Relaxed surfaces of Zr3Si (P42/n)

Miller indices refer to the conventional cell with roughly a = 11.0 Å, c = 5.4 Å. A slab's termination, or an adsorbate's site, needn't be the most stable one. Unless it was free, the lattice is the bulk crystal's, which may come from another functional.

A (101) slab (24 Si and 72 Zr atoms), relaxed in r2SCAN:
96
Lattice="11.0251 0 0 0 12.2957 0 0 0 29.1552" pbc="T T F"
Si 2.356 0.899 7.611
Zr 7.356 9.486 7.748
Zr 8.031 6.232 7.928
Zr 1.877 3.544 8.082
Zr 4.841 2.114 8.346
Zr 10.175 8.178 8.322
Si 10.596 5.336 8.422
Zr 4.226 11.298 8.353
Zr 1.376 10.799 8.633
Zr 10.776 1.057 8.735
Si 6.063 4.551 8.841
Zr 5.238 7.267 8.819
Zr 8.628 3.48 9.085
Zr 7.353 0.281 9.172
Zr 1.765 6.582 9.548
Si 3.241 9.061 9.581
Si 7.846 8.021 9.856
Zr 9.197 10.505 10.101
Zr 2.486 1.408 10.339
Zr 3.726 4.469 10.388
Zr 5.909 9.855 10.424
Si 5.009 0.27 10.562
Zr 0.382 3.689 10.596
Zr 9.823 6.4 10.914
Si 0.519 11.779 10.947
Zr 6.327 2.631 10.982
Zr 0.709 8.862 11.029
Zr 6.753 5.87 11.185
Zr 9.445 1.277 11.463
Si 8.74 3.953 11.748
Zr 3.058 10.907 11.683
Zr 3.993 7.528 11.773
Zr 7.068 11.959 12.418
Si 2.294 3.266 12.554
Zr 7.966 8.599 12.602
Zr 1.584 5.964 12.712
Zr 4.277 1.356 13.098
Zr 10.251 10.689 13.142
Zr 4.751 4.56 13.26
Si 10.537 7.824 13.323
Zr 1.241 0.802 13.365
Zr 10.653 3.474 13.672
Si 6.004 6.968 13.737
Zr 5.14 9.68 13.744
Zr 7.367 2.742 13.915
Zr 8.586 5.838 13.891
Zr 1.857 9.041 14.206
Si 3.226 11.489 14.523
Si 7.8 10.447 14.632
Zr 9.168 0.599 14.949
Zr 3.658 6.898 15.24
Zr 2.439 3.802 15.264
Si 5.021 2.672 15.418
Zr 5.885 12.255 15.411
Zr 0.373 6.166 15.484
Si 0.488 1.816 15.832
Zr 9.784 8.838 15.79
Zr 6.275 5.08 15.895
Zr 0.774 11.247 16.014
Zr 6.749 8.284 16.057
Zr 9.441 3.676 16.443
Zr 3.059 1.041 16.554
Si 8.731 6.374 16.601
Zr 3.957 9.976 16.738
Zr 7.032 2.112 17.382
Si 2.285 5.687 17.407
Zr 7.968 11.029 17.472
Zr 1.58 8.363 17.692
Zr 4.272 3.77 17.97
Zr 10.316 0.778 18.126
Zr 1.202 3.24 18.242
Zr 4.698 7.009 18.173
Si 10.506 10.157 18.208
Zr 10.643 5.951 18.559
Si 6.016 9.37 18.593
Zr 5.116 12.081 18.732
Zr 7.299 5.171 18.767
Zr 8.539 8.232 18.817
Zr 1.828 11.43 19.054
Si 3.179 1.619 19.299
Si 7.784 0.579 19.574
Zr 9.26 3.058 19.607
Zr 3.672 9.359 19.983
Zr 2.397 6.16 20.07
Zr 5.787 2.373 20.336
Si 4.962 5.089 20.314
Zr 0.25 8.583 20.42
Zr 9.649 11.137 20.522
Si 0.429 4.304 20.734
Zr 0.85 1.462 20.833
Zr 6.184 7.526 20.81
Zr 6.799 10.637 20.802
Zr 9.148 6.096 21.073
Zr 2.994 3.408 21.227
Zr 3.669 0.154 21.407
Si 8.669 8.741 21.544

A (110) slab (16 Si and 48 Zr atoms), relaxed in r2SCAN with the first 24 atoms held:
64
Lattice="5.4436 0 0 0 15.5918 0 0 0 29.394" pbc="T T F"
Zr 1.308 3.611 12.5
Zr 2.572 6.505 12.545
Zr 4.135 11.407 12.5
Zr 2.871 14.301 12.545
Zr 5.294 0.859 12.976
Si 5.24 5.866 12.955
Zr 0.149 8.655 12.976
Si 0.204 13.662 12.955
Si 2.518 1.27 13.615
Si 2.926 9.066 13.615
Zr 3.907 3.694 14.098
Zr 1.536 11.49 14.098
Zr 4.03 6.981 15.296
Zr 1.414 14.777 15.296
Zr 1.186 5.383 15.379
Zr 4.258 13.179 15.379
Zr 1.186 2.413 15.787
Zr 4.258 10.209 15.787
Zr 4.03 0.815 15.87
Zr 1.414 8.61 15.87
Zr 3.907 4.102 17.068
Zr 1.536 11.897 17.068
Si 2.518 6.526 17.551
Si 2.926 14.322 17.551
Zr 1.472 7.113 7.53
Zr 3.972 14.908 7.53
Zr 4.469 5.403 7.861
Zr 0.975 13.199 7.861
Zr 1.309 0.708 8.056
Zr 4.134 8.504 8.056
Zr 4.114 2.308 8.185
Zr 1.33 10.104 8.185
Zr 1.526 4.077 9.187
Zr 3.917 11.873 9.187
Si 2.929 6.511 9.776
Si 2.515 14.307 9.776
Si 0.203 1.916 10.415
Zr 0.17 6.922 10.367
Si 5.24 9.712 10.415
Zr 5.274 14.718 10.367
Zr 2.844 1.273 10.807
Zr 2.599 9.069 10.807
Zr 4.137 4.173 10.852
Zr 1.306 11.969 10.852
Si 5.24 1.916 18.219
Zr 5.289 6.949 18.19
Si 0.204 9.712 18.219
Zr 0.155 14.745 18.19
Zr 2.57 1.301 18.61
Zr 2.874 9.097 18.61
Zr 1.297 4.188 18.66
Zr 4.147 11.984 18.66
Zr 4.122 3.613 20.242
Zr 1.321 11.409 20.242
Zr 2.811 6.521 20.383
Zr 2.633 14.317 20.383
Zr 0.047 0.902 20.801
Si 0.138 5.926 20.763
Zr 5.397 8.698 20.801
Si 5.306 13.722 20.763
Si 2.778 1.328 21.351
Si 2.665 9.124 21.351
Zr 1.455 3.675 21.646
Zr 3.988 11.471 21.646

A (120) slab (24 Si and 72 Zr atoms), relaxed in r2SCAN:
96
Lattice="5.4436 0 0 0 24.6528 0 0 0 29.0536" pbc="T T F"
Zr 1.379 19.758 7.633
Si 2.787 17.416 7.831
Zr 3.999 9.705 8.041
Zr 2.805 0.026 8.24
Si 5.338 14.118 8.216
Zr 4.283 2.937 8.402
Zr 4.164 6.635 8.384
Zr 1.361 8.235 8.41
Zr 0.044 16.9 8.368
Si 0.106 0.541 8.513
Zr 5.294 22.462 8.51
Zr 1.133 11.58 8.586
Zr 2.61 14.739 8.589
Si 2.558 21.994 8.797
Zr 1.67 5.121 9.153
Zr 4.056 19.645 9.226
Zr 4.006 12.319 9.984
Zr 1.508 2.388 10.257
Si 2.521 10.02 10.326
Zr 2.568 17.213 10.556
Zr 1.217 20.292 10.633
Si 0.209 6.846 10.683
Zr 4.106 0.893 10.83
Zr 0.148 15.058 10.831
Zr 1.34 23.798 10.78
Zr 4.274 4.356 10.913
Zr 5.297 9.589 10.871
Si 5.246 17.808 10.996
Zr 2.887 7.395 11.129
Si 2.915 14.577 11.364
Zr 3.899 22.296 11.373
Zr 1.392 12.305 11.677
Zr 1.407 4.964 12.47
Si 2.914 2.68 12.725
Zr 3.882 19.595 12.67
Zr 2.878 9.873 13.075
Si 5.243 24.07 13.065
Zr 4.258 12.897 13.172
Zr 0.136 2.196 13.32
Zr 5.294 7.679 13.35
Zr 4.126 16.384 13.263
Zr 1.321 18.091 13.281
Zr 1.184 21.603 13.371
Si 0.207 10.455 13.524
Zr 2.571 0.008 13.559
Zr 1.543 14.89 13.843
Si 2.523 7.211 13.916
Zr 4.035 4.923 14.196
Zr 4.035 22.195 14.857
Si 2.523 19.908 15.138
Zr 1.543 12.228 15.211
Zr 2.571 2.457 15.495
Si 0.207 16.663 15.529
Zr 0.136 0.269 15.734
Zr 1.184 5.515 15.682
Zr 5.294 19.439 15.704
Zr 1.321 9.027 15.772
Zr 4.126 10.734 15.791
Zr 4.258 14.221 15.882
Si 5.243 3.048 15.988
Zr 2.878 17.245 15.978
Si 2.914 24.438 16.329
Zr 3.882 7.524 16.384
Zr 1.407 22.154 16.583
Zr 1.392 14.813 17.377
Zr 3.899 4.822 17.681
Si 2.915 12.542 17.69
Zr 2.887 19.723 17.925
Si 5.246 9.31 18.057
Zr 4.274 22.762 18.141
Zr 4.106 1.572 18.223
Zr 0.148 12.06 18.222
Zr 5.297 17.529 18.182
Zr 1.34 3.32 18.273
Zr 1.217 6.826 18.421
Si 0.209 20.272 18.371
Zr 2.568 9.905 18.497
Si 2.521 17.098 18.727
Zr 1.508 0.077 18.796
Zr 4.006 14.8 19.07
Zr 4.056 7.473 19.827
Zr 1.67 21.997 19.901
Si 2.558 5.124 20.257
Si 0.106 1.925 20.54
Zr 5.294 4.656 20.544
Zr 2.61 12.379 20.465
Zr 1.133 15.538 20.468
Zr 1.361 18.883 20.643
Zr 0.044 10.218 20.685
Zr 4.164 20.484 20.67
Zr 4.283 24.181 20.652
Zr 2.805 2.44 20.814
Si 5.338 13 20.837
Zr 3.999 17.413 21.012
Si 2.787 9.702 21.222
Zr 1.379 7.36 21.421

A (100) slab (8 Si and 24 Zr atoms), relaxed in r2SCAN:
32
Lattice="5.4436 0 0 0 11.0251 0 0 0 25.4152" pbc="T T F"
Zr 2.759 4.368 7.632
Si 0.113 5.011 7.651
Zr 4.396 9.243 8.342
Zr 1.432 7.367 8.478
Zr 5.279 2.501 8.753
Zr 1.484 10.676 9.165
Si 2.549 2.307 9.367
Zr 4.105 6.26 9.62
Zr 1.32 4.759 10.332
Si 2.901 8.719 10.477
Zr 4.096 0.34 10.64
Zr 0.149 8.57 11.139
Zr 3.974 3.634 11.496
Zr 1.158 1.573 11.702
Si 5.253 5.999 12.275
Zr 2.578 6.729 12.417
Zr 2.578 9.808 12.998
Si 5.253 10.539 13.14
Zr 1.158 3.939 13.713
Zr 3.974 1.878 13.919
Zr 0.149 7.967 14.276
Zr 4.096 5.172 14.775
Si 2.901 7.819 14.938
Zr 1.32 0.753 15.083
Zr 4.105 10.277 15.795
Si 2.549 3.205 16.048
Zr 1.484 5.861 16.251
Zr 5.279 3.011 16.663
Zr 1.432 9.17 16.937
Zr 4.396 7.295 17.074
Si 0.113 0.502 17.764
Zr 2.759 1.144 17.783

A (110) slab (16 Si and 48 Zr atoms), relaxed in r2SCAN:
64
Lattice="5.4436 0 0 0 15.5918 0 0 0 28.9627" pbc="T T F"
Zr 4.162 3.576 7.715
Zr 1.282 11.372 7.715
Zr 2.839 6.484 7.774
Zr 2.605 14.28 7.774
Si 0.124 5.914 7.924
Si 5.32 13.71 7.924
Zr 0.129 0.86 8.067
Zr 5.315 8.655 8.067
Si 2.886 1.291 8.562
Si 2.558 9.087 8.562
Zr 1.522 3.771 9.099
Zr 3.921 11.567 9.099
Zr 1.344 7.043 10.304
Zr 4.1 14.839 10.304
Zr 4.169 5.353 10.386
Zr 1.275 13.148 10.386
Zr 4.271 2.435 10.749
Zr 1.173 10.231 10.749
Zr 1.431 0.802 10.861
Zr 4.012 8.598 10.861
Zr 1.501 4.113 12.088
Zr 3.943 11.909 12.088
Si 2.883 6.543 12.552
Si 2.561 14.339 12.552
Si 0.21 1.93 13.204
Zr 0.109 6.946 13.204
Si 5.234 9.726 13.204
Zr 5.335 14.742 13.204
Zr 2.874 1.301 13.628
Zr 4.136 4.187 13.646
Zr 2.569 9.097 13.628
Zr 1.308 11.983 13.646
Zr 1.308 3.609 15.316
Zr 2.569 6.495 15.334
Zr 4.136 11.405 15.316
Zr 2.874 14.291 15.334
Zr 5.335 0.85 15.759
Si 5.234 5.866 15.759
Zr 0.109 8.645 15.759
Si 0.21 13.662 15.759
Si 2.561 1.253 16.411
Si 2.883 9.049 16.411
Zr 3.943 3.683 16.875
Zr 1.501 11.479 16.875
Zr 4.012 6.994 18.102
Zr 1.431 14.79 18.102
Zr 1.173 5.361 18.213
Zr 4.271 13.157 18.213
Zr 1.275 2.443 18.577
Zr 4.169 10.239 18.577
Zr 4.1 0.753 18.659
Zr 1.344 8.549 18.659
Zr 3.921 4.025 19.863
Zr 1.522 11.821 19.863
Si 2.558 6.505 20.401
Si 2.886 14.301 20.401
Zr 5.315 6.936 20.896
Zr 0.129 14.732 20.896
Si 5.32 1.882 21.039
Si 0.124 9.678 21.039
Zr 2.605 1.312 21.189
Zr 1.282 4.22 21.247
Zr 2.839 9.108 21.189
Zr 4.162 12.016 21.247

A (201) slab (24 Si and 72 Zr atoms), relaxed in r2SCAN:
96
Lattice="11.0251 0 0 0 15.4946 0 0 0 26.8358" pbc="T T F"
Zr 3.539 9.839 7.838
Zr 9.859 11.864 7.785
Zr 6.698 11.429 8.103
Zr 4.042 13.024 8.23
Zr 0.45 9.212 8.257
Zr 10.262 1.027 8.413
Zr 7.972 14.313 8.486
Zr 2.495 7.011 8.703
Zr 6.25 8.217 8.782
Si 8.721 9.72 8.968
Si 4.95 5.884 9.135
Zr 5.023 0.209 9.157
Si 3.166 2.215 9.293
Zr 9.071 3.842 9.416
Si 10.548 13.928 9.366
Si 7.706 1.339 9.535
Zr 1.593 11.902 9.468
Si 0.488 5.303 9.634
Zr 5.671 3.228 9.788
Zr 1.813 15.354 9.899
Zr 9.559 7.252 9.969
Si 5.994 13.227 10.075
Si 2.295 9.352 10.198
Zr 4.741 10.793 10.334
Zr 8.556 12.246 10.521
Zr 0.656 2.564 10.573
Zr 2.994 4.7 10.682
Zr 7.069 5.876 11.032
Zr 10.615 9.916 11.074
Zr 4.322 7.717 11.213
Zr 9.713 0.193 11.283
Zr 7.325 9.182 11.436
Zr 3.647 13.664 11.469
Zr 1.223 7.283 11.66
Zr 6.724 15.255 11.745
Zr 3.96 1.489 11.866
Zr 10.197 4.908 12.027
Zr 0.374 13.046 11.958
Zr 7.904 2.771 12.113
Zr 2.442 10.715 12.555
Zr 6.296 12.124 12.693
Si 8.723 13.585 12.917
Zr 5.115 4.154 12.958
Si 5.028 9.697 12.999
Si 10.51 2.245 13.135
Zr 1.526 0.291 13.159
Si 3.23 6.123 13.224
Zr 9.208 7.583 13.168
Si 7.795 5.156 13.612
Zr 1.817 3.697 13.668
Si 0.515 9.035 13.701
Zr 9.499 10.989 13.677
Si 5.997 1.582 13.837
Zr 5.91 7.126 13.878
Si 2.302 13.19 13.919
Zr 4.729 14.65 14.143
Zr 8.583 0.565 14.281
Zr 3.121 8.509 14.723
Zr 0.828 6.371 14.809
Zr 10.651 13.728 14.878
Zr 7.065 9.791 14.97
Zr 4.301 11.52 15.091
Zr 9.802 3.997 15.175
Zr 3.7 2.098 15.4
Zr 7.378 13.11 15.367
Zr 6.704 3.563 15.623
Zr 1.312 11.086 15.553
Zr 0.41 1.364 15.762
Zr 3.956 5.404 15.803
Zr 8.031 6.58 16.154
Zr 10.369 8.716 16.263
Zr 2.469 14.528 16.314
Zr 6.284 0.487 16.502
Si 8.73 1.928 16.638
Si 5.031 13.547 16.761
Zr 1.466 4.028 16.867
Zr 9.212 11.42 16.937
Zr 5.354 8.052 17.048
Si 10.537 5.977 17.202
Si 3.319 9.941 17.301
Zr 1.954 7.438 17.42
Zr 9.432 14.873 17.368
Si 7.86 9.065 17.543
Si 0.477 12.846 17.469
Si 6.075 5.396 17.7
Zr 6.003 11.071 17.679
Si 2.304 1.56 17.868
Zr 4.775 3.062 18.053
Zr 8.53 4.269 18.133
Zr 3.053 12.461 18.35
Zr 0.763 10.253 18.423
Zr 10.575 2.068 18.579
Zr 6.983 13.75 18.606
Zr 4.327 15.345 18.733
Zr 7.486 1.441 18.998
Zr 1.166 14.91 19.051

A (211) slab (24 Si and 72 Zr atoms), relaxed in r2SCAN:
96
Lattice="12.2957 0 0 -4.82 14.7258 0 0 0 26.6353" pbc="T T F"
Si 4.566 12 7.608
Zr -3.201 12.884 8.003
Zr 2.917 9.935 8.088
Zr 7.008 10.913 8.465
Si 11.471 2.081 8.678
Zr 2.363 6.788 8.733
Zr -0.03 11.997 8.694
Zr 6 14.023 8.796
Si 8.18 8.479 9.061
Zr 1.517 0.714 9.165
Si -0.269 6.09 9.168
Zr 5.363 8.166 9.167
Zr 2.678 13.284 9.173
Zr 8.892 1.487 9.307
Zr 0.344 8.751 9.285
Zr 4.773 0.355 9.423
Zr 10.159 4.216 9.928
Zr -2.438 10.561 9.932
Zr 6.281 3.13 10.049
Zr 1.016 3.763 9.979
Zr 7.431 6.124 10.262
Si 1.866 10.881 10.345
Zr 4.743 11.189 10.298
Si -1.94 13.276 10.331
Si 3.462 2.535 10.445
Zr 4.011 5.387 10.734
Zr -2.151 7.438 10.745
Zr 7.683 12.824 10.908
Si 6.958 0.615 11.071
Zr 3.142 8.581 11.188
Zr 11.552 1.361 11.382
Zr 7.165 9.621 11.412
Zr 1.029 6.479 11.633
Zr 0.548 13.074 11.582
Zr 4.552 14.081 11.787
Si 5.6 7.358 11.88
Zr 0.004 9.767 12.135
Zr 2.383 0.519 12.176
Zr 8.497 2.634 12.213
Si 9.101 5.416 12.335
Zr 5.089 1.83 12.684
Si -2.672 9.33 12.686
Zr -0.814 4.103 12.78
Zr 2.93 11.406 12.831
Si 5.81 11.755 12.758
Zr 2.394 3.702 12.944
Zr 6.324 4.735 12.864
Zr -2.168 12.024 12.857
Zr 7.737 7.458 13.691
Zr 3.807 6.425 13.772
Zr 7.479 13.862 13.778
Zr 2.381 14.48 13.804
Si 0.508 1.83 13.95
Zr -1.35 7.057 13.855
Si -0.499 14.131 13.878
Zr 5.043 9.33 13.952
Si 1.03 5.744 14.3
Zr 1.634 8.526 14.422
Zr 10.127 1.393 14.5
Zr 7.748 10.641 14.459
Si 4.532 3.803 14.755
Zr 0.759 11.805 14.849
Zr 9.103 4.681 15.003
Zr 4.764 12.812 15.054
Zr 2.966 1.539 15.223
Zr -1.42 9.799 15.254
Zr 6.99 2.579 15.448
Si 3.174 10.545 15.564
Zr -2.372 13.062 15.727
Zr -0.013 3.722 15.89
Zr 6.12 5.773 15.901
Si 6.67 8.625 16.19
Si 8.266 0.279 16.29
Si 7.251 12.61 16.304
Zr 0.568 14.697 16.337
Zr 2.7 5.036 16.373
Zr 3.851 8.03 16.586
Zr 0.273 0.599 16.703
Zr -0.027 6.944 16.708
Zr 9.115 7.397 16.656
Zr 5.359 10.806 17.212
Zr 1.24 9.673 17.328
Zr 9.788 2.41 17.35
Zr 4.769 2.994 17.468
Si 10.4 5.07 17.468
Zr 8.615 10.446 17.471
Zr 2.633 12.602 17.462
Si 1.952 2.681 17.575
Zr -0.689 11.863 17.839
Zr 7.769 4.372 17.902
Zr 5.342 13.889 17.942
Si -1.339 9.079 17.957
Zr 3.123 0.247 18.17
Zr 7.214 1.225 18.548
Zr -3.784 13.002 18.633
Si 0.745 13.886 19.028

A (221) slab (32 Si and 96 Zr atoms), relaxed in r2SCAN:
128
Lattice="15.4946 0 0 7.6498 13.4745 0 0 0 27.3555" pbc="T T F"
Zr 12.388 11.421 7.677
Si 14.03 6.022 7.909
Zr 1.034 1.5 7.955
Zr 12.436 8.314 7.994
Zr 9.558 9.875 8.014
Zr 19.978 12.474 7.975
Zr 15.264 10.125 8.066
Si 9.9 12.548 8.074
Zr 3.647 3.563 8.262
Zr 9.383 4.577 8.433
Zr 7.349 7.14 8.433
Zr 6.169 9.723 8.589
Zr 3.982 6.866 8.75
Si 5.713 1.8 8.769
Zr 16.83 5.7 8.808
Si 14.115 0.803 8.867
Zr 14.457 3.609 9.045
Si 10.027 7.291 9.021
Si 17.122 8.421 9.055
Zr 11.578 1.966 9.314
Zr 6.364 4.509 9.43
Zr 17.407 12.885 9.516
Zr 12.029 5.508 9.781
Zr 7.834 12.139 9.797
Zr 3.243 0.88 9.869
Zr 8.28 2.087 9.902
Si 13.395 10.028 9.888
Zr 19.021 10.219 9.853
Zr 13.886 12.762 9.934
Si 17.079 3.185 10.033
Zr 14.656 7.53 10.101
Zr 11.013 11.249 10.381
Zr 8.492 9.138 10.697
Si 10.258 3.753 10.941
Zr 16.041 10.349 10.935
Zr 5.65 7.593 11.021
Zr 20.394 12.913 10.953
Zr 8.639 6.009 11.098
Zr 11.604 8.245 11.139
Zr 3.551 4.84 11.193
Si 6.066 10.357 11.238
Zr 15.372 1.436 11.277
Zr 5.59 2.258 11.495
Zr 17.772 7.496 11.568
Zr 15.623 4.81 11.772
Zr 12.94 3.342 11.881
Si 9.52 13.096 11.942
Si 18.025 11.945 11.998
Zr 10.587 1.319 12.172
Si 6.151 5.023 12.192
Si 13.183 6.207 12.203
Zr 15.538 13.34 12.372
Zr 13.473 10.623 12.63
Zr 2.471 2.387 12.692
Zr 8.204 3.282 12.903
Zr 12.127 13.294 12.937
Si 9.62 7.816 13.021
Zr 15.157 7.889 13.142
Zr 19.572 9.893 13.078
Zr 7.075 12.169 13.093
Si 13.277 0.954 13.246
Zr 10.036 10.577 13.189
Zr 10.807 5.246 13.261
Zr 7.199 9.044 13.545
Zr 4.666 6.885 13.81
Si 6.433 1.5 14.109
Zr 16.552 10.683 14.095
Zr 17.323 5.351 14.166
Zr 12.203 8.039 14.214
Zr 4.79 3.76 14.262
Zr 7.788 6.036 14.278
Si 17.74 8.113 14.334
Zr 15.233 2.634 14.418
Zr 19.155 12.646 14.453
Zr 1.744 0.067 14.663
Zr 13.887 5.305 14.725
Zr 11.821 2.588 14.983
Zr 9.122 1.135 15.184
Si 14.176 9.722 15.152
Si 21.208 10.906 15.163
Si 2.345 2.832 15.414
Si 9.335 3.984 15.357
Zr 14.42 12.587 15.475
Zr 11.736 11.118 15.583
Zr 9.588 8.432 15.787
Zr 14.12 0.196 15.86
Zr 4.337 1.018 16.078
Si 5.799 5.571 16.118
Zr 15.755 7.684 16.217
Zr 8.314 11.089 16.162
Zr 6.215 8.336 16.335
Zr 18.721 9.919 16.257
Zr 6.966 3.016 16.403
Zr 11.318 5.58 16.42
Si 17.101 12.176 16.415
Zr 18.867 6.79 16.658
Zr 16.347 4.679 16.975
Zr 12.704 8.399 17.255
Si 10.281 12.744 17.323
Zr 13.474 3.167 17.422
Zr 11.43 0.366 17.453
Zr 0.972 1.574 17.487
Zr 8.338 5.71 17.502
Si 13.965 5.9 17.467
Zr 4.031 3.79 17.558
Zr 15.33 10.421 17.575
Zr 9.952 3.043 17.84
Zr 20.995 11.419 17.925
Zr 8.131 0.488 18.042
Si 10.237 7.507 18.301
Si 17.333 8.637 18.335
Zr 12.902 12.319 18.311
Si 5.595 1.651 18.489
Zr 10.529 10.228 18.547
Si 13.996 0.654 18.586
Zr 7.883 9.063 18.606
Zr 5.696 6.206 18.767
Zr 20.01 8.788 18.923
Zr 17.976 11.351 18.922
Zr 8.217 12.365 19.094
Si 1.965 3.38 19.281
Zr 12.096 5.803 19.289
Zr 17.801 6.054 19.342
Zr 3.181 0.954 19.4
Zr 7.381 3.455 19.381
Zr 14.923 7.614 19.362
Si 13.329 9.906 19.446
Zr 14.972 4.507 19.679

A (121) slab (24 Si and 72 Zr atoms), relaxed in r2SCAN with the first 35 atoms held:
96
Lattice="12.2957 0 0 4.82 14.7258 0 0 0 25.6528" pbc="T T F"
Si 9.005 11.761 10.844
Zr 8.485 4.584 11.236
Zr 4.701 11.884 11.165
Zr 14.098 13.848 11.154
Zr 5.696 6.693 11.39
Zr 10.742 2.228 11.494
Zr 7.159 9.799 11.729
Si 5.758 3.933 11.808
Zr 12.142 8.033 11.996
Zr 14.305 10.483 12.009
Si 2.762 0.557 12.112
Si 4.467 9.15 12.094
Zr 7.383 1.674 12.21
Zr 10.041 13.95 12.196
Si 13.767 5.774 12.398
Zr 4.891 14.634 12.476
Zr 8.784 7.479 12.712
Zr 1.534 3.014 12.816
Zr 11.041 5.123 12.97
Zr 7.349 12.549 13.041
Zr 10.247 10.585 13.051
Si 15.341 12.672 13.362
Zr 4.657 2.11 13.622
Si 9.23 3.163 13.648
Zr 3.86 5.157 13.621
Zr 12.464 12.583 13.692
Zr 14.852 8.027 13.823
Zr 7.084 4.916 14.037
Zr 9.471 0.36 14.168
Zr 5.78 7.786 14.239
Si 12.706 9.78 14.212
Zr 4.983 10.833 14.238
Si 6.595 0.271 14.498
Zr 2.291 0.394 14.819
Zr 11.688 2.358 14.809
Zr 6.068 1.329 7.634
Zr 14.605 8.657 7.635
Zr 11.771 10.531 7.679
Zr 3.566 3.375 7.933
Zr 12.84 13.504 7.993
Si 3.397 0.692 8.171
Si 2.129 5.954 8.407
Zr 4.778 6.538 8.424
Zr 9.726 4.749 8.507
Zr 12.006 7.309 8.476
Si 5.2 12.051 8.469
Zr 7.622 10.739 8.644
Zr 9.82 13.16 8.585
Si 11.323 2.564 8.765
Zr 14.783 11.436 9.009
Zr 6.378 4.095 9.132
Zr 16.323 14.498 9.218
Zr 8.656 1.804 9.263
Zr 4.895 9.384 9.299
Zr 7.844 7.397 9.528
Si 12.971 9.431 9.776
Zr 1.445 1.878 9.869
Zr 7.08 13.6 9.941
Zr 10.056 9.351 9.962
Si 11.604 14.656 10.029
Zr 12.499 4.814 10.088
Zr 4.666 1.726 10.397
Si 10.311 6.548 10.539
Zr 11.851 11.829 10.489
Zr 3.357 4.549 10.584
Zr 2.613 7.611 10.574
Zr 10.865 7.895 14.903
Zr 13.153 5.474 15.12
Zr 8.137 9.92 15.082
Zr 9.514 13.002 15.325
Si 8.131 7.187 15.41
Zr 14.52 11.262 15.6
Si 6.851 12.317 15.691
Zr 16.782 13.77 15.655
Zr 7.688 2.407 15.824
Zr 9.824 5.017 15.8
Zr 2.498 3.124 15.875
Si 5.215 3.782 15.868
Si 3.878 9.037 16.106
Zr 11.107 10.697 16.2
Zr 3.897 6.27 16.354
Zr 4.961 1.021 16.623
Zr 12.594 13.777 16.607
Zr 13.408 8.528 16.654
Si 0.638 1.389 17.06
Zr 7.1 5.421 17.179
Si 11.702 6.527 17.219
Zr 6.411 8.492 17.258
Zr 10.232 1.009 17.402
Zr 4.998 11.308 17.41
Zr 9.431 8.028 17.556
Si 14.985 12.988 17.64
Zr 12.003 3.896 17.742
Zr 6.986 13.973 17.684
Si 9.276 3.442 17.893
Zr 8.11 11.127 17.858
